Orthorhombic FrPdO2 from first principles

FrPdO2 was modelled from FrPtO2 (Cmcm; itself a constructed crystal) by replacing Pt by Pd.

Method
The geometry is from r2SCAN (500 eV cutoff) under symmetry constraints. Values from the hybrid HSE06, PBEsol and the machine-learned potential PET-MAD-S 1.6 follow a separate relaxation.

Computing times, on virtual CPUs of a shared Intel Xeon server
Method | k-points | One run
r2SCAN | 8×8×6 | 5.3 min on 4 CPUs
PBEsol | 8×8×6 | 91 s on 4 CPUs
HSE06 | 7×7×5 | 2.3 min on 12 CPUs
PET-MAD-S 1.6 | n/a | under 1 s on 1 CPU
One run is the wall time to compute the 8-atom cell from scratch, at fixed geometry with those k-points, plus any analysis of its bands, orbitals and charges, which differs between methods.

HSE06 tends to make a metal's bands too wide and its moments too large, so a GGA is often nearer to measurement. The density of states is a broadened average over interpolated bands, and can be 20% or more from the value at the Fermi level itself.

Structure
Orthorhombic, Cmcm (No. 63), with a = 5.444 Å, b = 12.546 Å, c = 5.921 Å
O 8f (0, 0.3977, 0.004)
Pd 4c (0, 0.5021, 1/4)
Fr 4c (0, 0.1857, 3/4)

Stability
At 0 K, r2SCAN finds no imaginary vibration at the zone centre, though PET-MAD-S 1.6 finds it unstable, with imaginary vibration at the zone centre (down to 29i cm⁻¹).

Properties
Property | Method and value
Formation energy (eV/atom) | r2SCAN gives −0.904, HSE06 gives −0.698, PBEsol gives −0.855
Volume per atom (Å³) | r2SCAN gives 25.27, HSE06 gives 25.56, PBEsol gives 24.56, PET-MAD-S 1.6 gives 24.77
Density of states within 0.4 eV of E_F (states/eV per atom) | r2SCAN gives 0.67, HSE06 gives 0.43, PBEsol gives 0.73

It has no band gap in r2SCAN, and the states at the Fermi level are mainly O p and Pd d. It has none in HSE06 either.